Relaxed structures: Pmmn RuB2(100) on P4/mmm PdHg(101)

3 cells of RuB2(100) on 4 of PdHg(101), with [010] along [10-1]; the film is strained by +4.5% and +0.1% in the plane and −1.2% along its normal. The learned potential PET-MAD placed the film on the substrate, for up to three pairs of terminations. DFT then relaxed up to 6 Å on each side of the interface, with the rest of the substrate held and the rest of the film rigid, and the same atoms of each slab alone.

The interface (48 B, 20 Hg, 20 Pd and 24 Ru atoms), relaxed in r2SCAN+rVV10:
112
Lattice="0 4.8528 0 -12.1195 0 0 0 0 34.56" pbc="T T F"
Hg -10.612 4.413 6.518
Hg -7.582 4.413 6.518
Hg -4.552 4.413 6.518
Hg -1.522 4.413 6.518
Pd -9.097 2.018 6.792
Pd -6.067 2.018 6.792
Pd -3.037 2.018 6.792
Pd -0.007 2.018 6.792
Pd -9.091 3.997 9.034
Pd -6.061 3.997 9.034
Pd -3.031 3.997 9.034
Pd -0.001 3.997 9.034
Hg -10.609 1.539 9.052
Hg -7.579 1.539 9.052
Hg -4.549 1.539 9.052
Hg -1.519 1.539 9.052
Pd -9.09 1.069 11.382
Pd -6.06 1.069 11.382
Pd -3.03 1.069 11.382
Pd 0 1.069 11.382
Hg -10.605 3.496 11.382
Hg -7.575 3.496 11.382
Hg -4.545 3.496 11.382
Hg -1.515 3.496 11.382
Pd -12.109 3.039 13.641
Pd -9.057 3.038 13.638
Pd -6.062 3.006 13.622
Pd -3.075 3.028 13.628
Hg -10.616 0.651 13.901
Hg -7.59 0.67 13.947
Hg -4.546 0.659 13.916
Hg -1.513 0.691 13.871
Hg -10.582 3.127 15.924
Hg -7.524 3.323 15.946
Hg -4.574 3.304 15.941
Hg -1.547 3.347 15.886
Pd -5.899 0.923 16.908
Pd -0.214 0.938 16.911
Pd -8.768 0.937 17.013
Pd -3.099 0.95 17.046
B -11.913 2.485 18.4
B -7.897 2.459 18.364
B -3.828 2.499 18.394
B -11.909 4.279 18.399
B -7.892 4.293 18.353
B -3.835 4.266 18.389
Ru -9.957 3.387 18.536
Ru -5.916 3.377 18.509
Ru -1.854 3.389 18.552
Ru -4.725 0.957 19.636
B -6.804 0.009 19.748
Ru -8.767 0.954 19.735
Ru -0.676 0.959 19.685
B -6.804 1.895 19.75
B -10.833 0.018 19.775
B -2.748 0.014 19.784
B -10.831 1.897 19.774
B -2.747 1.901 19.783
B -11.999 2.45 21.178
B -7.96 2.446 21.175
B -3.92 2.449 21.168
B -11.999 4.318 21.177
B -7.96 4.319 21.174
B -3.92 4.317 21.168
Ru -10.047 3.383 21.271
Ru -6.011 3.384 21.256
Ru -1.969 3.383 21.284
Ru -8.819 0.958 22.546
Ru -4.788 0.957 22.519
Ru -0.747 0.958 22.533
B -10.907 0.019 22.607
B -6.867 0.013 22.603
B -2.831 0.015 22.604
B -10.907 1.897 22.607
B -6.865 1.902 22.603
B -2.831 1.899 22.604
B -12.059 2.437 24.011
B -8.019 2.437 24.011
B -3.979 2.437 24.011
Ru -10.097 3.385 24.049
Ru -6.057 3.385 24.049
Ru -2.017 3.385 24.049
B -12.06 4.331 24.013
B -8.02 4.331 24.013
B -3.98 4.331 24.013
Ru -8.881 0.96 25.342
Ru -4.841 0.96 25.342
Ru -0.801 0.96 25.342
B -10.973 0.027 25.438
B -6.933 0.027 25.438
B -2.893 0.027 25.438
B -10.971 1.889 25.439
B -6.931 1.889 25.439
B -2.891 1.889 25.439
B -8.093 2.461 26.871
B -4.053 2.461 26.871
B -0.013 2.461 26.871
Ru -10.167 3.385 26.931
Ru -6.127 3.385 26.931
Ru -2.087 3.385 26.931
B -8.094 4.304 26.876
B -4.054 4.304 26.876
B -0.015 4.304 26.876
Ru -8.93 0.959 28.045
Ru -4.89 0.959 28.045
Ru -0.85 0.959 28.045
B -10.992 0.108 28.099
B -6.952 0.108 28.099
B -2.913 0.108 28.099
B -10.99 1.811 28.103
B -6.95 1.811 28.103
B -2.91 1.811 28.103

The strained slab of Pmmn RuB2(100) alone (48 B and 24 Ru atoms), relaxed in r2SCAN+rVV10:
72
Lattice="0 4.8528 0 -12.1195 0 0 0 0 23.04" pbc="T T F"
B -11.965 2.512 6.695
B -7.926 2.512 6.695
B -3.886 2.512 6.695
B -11.965 4.241 6.695
B -7.926 4.241 6.695
B -3.886 4.241 6.695
Ru -9.993 3.377 6.815
Ru -5.954 3.377 6.815
Ru -1.914 3.377 6.815
Ru -8.799 0.95 7.839
Ru -4.759 0.95 7.839
Ru -0.719 0.95 7.839
B -10.85 0.031 7.964
B -6.81 0.031 7.964
B -2.77 0.031 7.964
B -10.85 1.869 7.964
B -6.81 1.869 7.964
B -2.77 1.869 7.964
B -12.017 2.437 9.383
B -7.978 2.437 9.383
B -3.938 2.437 9.383
B -12.017 4.316 9.383
B -7.977 4.316 9.383
B -3.938 4.316 9.383
Ru -10.073 3.376 9.496
Ru -6.033 3.376 9.496
Ru -1.993 3.376 9.496
Ru -8.854 0.95 10.735
Ru -4.814 0.95 10.735
Ru -0.774 0.95 10.735
B -10.936 0.009 10.819
B -6.896 0.009 10.819
B -2.856 0.009 10.819
B -10.936 1.89 10.819
B -6.896 1.89 10.819
B -2.856 1.89 10.819
B -12.09 2.429 12.223
B -8.05 2.429 12.223
B -4.011 2.429 12.223
B -12.091 4.322 12.225
B -8.052 4.322 12.225
B -4.012 4.322 12.225
Ru -10.129 3.376 12.261
Ru -6.089 3.376 12.261
Ru -2.049 3.376 12.261
B -11.005 0.018 13.65
B -6.965 0.018 13.65
B -2.925 0.018 13.65
Ru -8.913 0.951 13.554
Ru -4.873 0.951 13.554
Ru -0.833 0.951 13.554
B -11.003 1.88 13.651
B -6.963 1.88 13.651
B -2.923 1.88 13.651
B -8.125 2.452 15.083
B -4.085 2.452 15.083
B -0.045 2.452 15.083
Ru -10.199 3.376 15.143
Ru -6.159 3.376 15.143
Ru -2.119 3.376 15.143
B -8.126 4.295 15.088
B -4.086 4.295 15.088
B -0.046 4.295 15.088
B -11.024 0.1 16.311
B -6.984 0.1 16.311
B -2.944 0.1 16.311
Ru -8.961 0.95 16.257
Ru -4.922 0.95 16.257
Ru -0.882 0.95 16.257
B -11.022 1.802 16.315
B -6.982 1.802 16.315
B -2.942 1.802 16.315
